Relaxed structures: P42/mmc PtS(001) on Pn-3m Ag2O(100)

4 cells of PtS(001) on 2 of Ag2O(100), with [100] along [011]; the film is strained by −3.8% and −3.8% in the plane and +3.6% along its normal. The learned potential PET-MAD placed the film on the substrate, for up to three pairs of terminations. DFT then relaxed up to 6 Å on each side of the interface, with the rest of the substrate held and the rest of the film rigid, and the same atoms of each slab alone.

The interface (40 Ag, 20 O, 32 Pt and 32 S atoms), relaxed in r2SCAN+rVV10:
124
Lattice="4.7286 4.7286 0 -4.7286 4.7286 0 0 0 60.48" pbc="T T F"
Ag -1.149 1.167 6.675
Ag -1.149 5.896 6.675
O -2.673 2.689 6.902
O 2.055 2.689 6.902
Ag 1.121 1.397 8.173
Ag -1.383 3.624 8.174
Ag 3.346 3.624 8.174
Ag 1.121 6.126 8.173
O 0.004 0.011 9.262
O 0.004 4.739 9.262
Ag -1.169 1.176 10.493
Ag -3.551 3.559 10.477
Ag 1.177 3.559 10.477
Ag -1.169 5.904 10.493
O -2.364 2.364 11.672
O 2.364 2.364 11.672
Ag 1.182 1.182 12.854
Ag -1.182 3.546 12.854
Ag 3.546 3.546 12.854
Ag 1.182 5.911 12.854
O 0 0 14.036
O 0 4.729 14.036
Ag -1.182 1.182 15.218
Ag -3.546 3.546 15.218
Ag 1.182 3.546 15.218
Ag -1.182 5.911 15.218
O -2.364 2.364 16.401
O 2.364 2.364 16.401
Ag 1.182 1.182 17.583
Ag -1.182 3.546 17.583
Ag 3.546 3.546 17.583
Ag 1.182 5.911 17.583
O 0 0 18.765
O 0 4.729 18.765
Ag -1.182 1.182 19.947
Ag -3.546 3.546 19.947
Ag 1.182 3.546 19.947
Ag -1.182 5.911 19.947
O -2.364 2.364 21.129
O 2.364 2.364 21.129
Ag 1.182 1.182 22.311
Ag -1.182 3.546 22.311
Ag 3.546 3.546 22.311
Ag 1.182 5.911 22.311
O 0 0 23.493
O 0 4.729 23.493
Ag 1.277 3.281 24.269
Ag 3.332 5.832 24.674
Ag 1.066 8.111 24.681
Ag -1.144 5.233 25.236
O -2.623 6.725 25.694
O 1.989 6.782 25.985
Ag 3.527 3.538 26.399
Ag 0.655 0.785 26.761
Ag 0.519 3.543 26.832
Ag -2.119 3.562 27.376
Ag 0.477 6.19 27.478
Ag 2.35 3.89 28.835
S 4.02 5.368 28.775
S -1.158 5.106 28.879
O 0.907 2.524 29.213
O 1.342 7.542 29.169
Pt 2.482 6.391 30.44
Pt 0.198 8.68 30.442
Pt -0.079 3.814 30.513
Pt -2.498 6.22 30.49
S 3.607 5.083 31.918
S 1.163 2.712 32.044
S -1.2 5.101 31.963
S 1.217 7.412 32.004
Pt 2.398 3.891 33.544
Pt 0.015 1.513 33.575
Pt -2.345 3.888 33.56
Pt 0.013 6.249 33.553
S 1.205 2.701 35.145
S -1.159 5.065 35.145
S 3.569 5.065 35.145
S 1.205 7.429 35.145
Pt 0.025 3.884 36.73
Pt -2.34 6.248 36.73
Pt 2.389 6.248 36.73
Pt 0.025 8.612 36.73
S 1.206 2.7 38.315
S -1.159 5.065 38.315
S 3.57 5.065 38.315
S 1.206 7.429 38.315
Pt 0.023 1.516 39.901
Pt -2.341 3.88 39.901
Pt 2.388 3.88 39.901
Pt 0.023 6.245 39.901
S 1.205 2.701 41.487
S -1.159 5.065 41.487
S 3.569 5.065 41.487
S 1.205 7.429 41.487
Pt 0.025 3.884 43.073
Pt -2.34 6.248 43.073
Pt 2.389 6.248 43.073
Pt 0.025 8.612 43.073
S 1.206 2.7 44.658
S -1.159 5.065 44.658
S 3.57 5.065 44.658
S 1.206 7.429 44.658
Pt 0.023 1.516 46.244
Pt -2.341 3.88 46.244
Pt 2.388 3.88 46.244
Pt 0.023 6.245 46.244
S 1.205 2.701 47.83
S -1.159 5.065 47.83
S 3.569 5.065 47.83
S 1.205 7.429 47.83
Pt 0.026 3.884 49.401
Pt -2.337 6.249 49.42
Pt 2.391 6.248 49.401
Pt 0.029 8.614 49.419
S 1.174 2.737 50.995
S -1.12 5.034 50.999
S 3.541 5.101 50.995
S 1.244 7.399 50.999
Pt 0.287 1.26 52.448
Pt 2.65 3.625 52.447
Pt -2.599 4.148 52.448
Pt -0.235 6.512 52.449
S -2.347 6.259 53.813
S 0.017 8.624 53.813

The strained slab of P42/mmc PtS(001) alone (32 Pt and 32 S atoms), relaxed in r2SCAN+rVV10:
64
Lattice="4.7286 4.7286 0 -4.7286 4.7286 0 0 0 38.4" pbc="T T F"
S 2.396 3.87 6.911
S 0.032 6.234 6.911
Pt 0.284 4.122 8.262
Pt 2.143 5.982 8.261
Pt -2.08 6.486 8.262
Pt -0.221 8.346 8.261
S 1.179 2.652 9.696
S -1.186 5.016 9.696
S 3.613 5.087 9.695
S 1.249 7.451 9.695
Pt 0.032 1.504 11.277
Pt -2.332 3.869 11.277
Pt 2.397 3.869 11.254
Pt 0.032 6.233 11.254
S 1.215 2.686 12.858
S -1.15 5.051 12.858
S 3.579 5.051 12.858
S 1.215 7.415 12.858
Pt 0.034 3.87 14.443
Pt -2.33 6.234 14.443
Pt 2.398 6.234 14.443
Pt 0.034 8.598 14.443
S 1.215 2.686 16.028
S -1.149 5.05 16.028
S 3.579 5.051 16.028
S 1.215 7.415 16.028
Pt 0.033 1.502 17.614
Pt -2.332 3.866 17.614
Pt 2.397 3.866 17.614
Pt 0.033 6.23 17.614
S 1.215 2.686 19.2
S -1.15 5.051 19.2
S 3.579 5.051 19.2
S 1.215 7.415 19.2
Pt 0.034 3.87 20.785
Pt -2.33 6.234 20.785
Pt 2.398 6.234 20.785
Pt 0.034 8.598 20.785
S 1.215 2.686 22.371
S -1.149 5.05 22.371
S 3.579 5.051 22.371
S 1.215 7.415 22.371
Pt 0.033 1.502 23.957
Pt -2.332 3.866 23.957
Pt 2.397 3.866 23.957
Pt 0.033 6.23 23.957
S 1.215 2.686 25.543
S -1.15 5.051 25.543
S 3.579 5.051 25.543
S 1.215 7.415 25.543
Pt 0.035 3.87 27.113
Pt -2.327 6.235 27.133
Pt 2.4 6.234 27.114
Pt 0.038 8.599 27.132
S 1.183 2.722 28.708
S -1.111 5.02 28.711
S 3.55 5.087 28.709
S 1.254 7.385 28.712
Pt 0.296 1.246 30.16
Pt 2.659 3.611 30.16
Pt -2.59 4.133 30.161
Pt -0.226 6.498 30.162
S -2.337 6.245 31.526
S 0.026 8.609 31.526
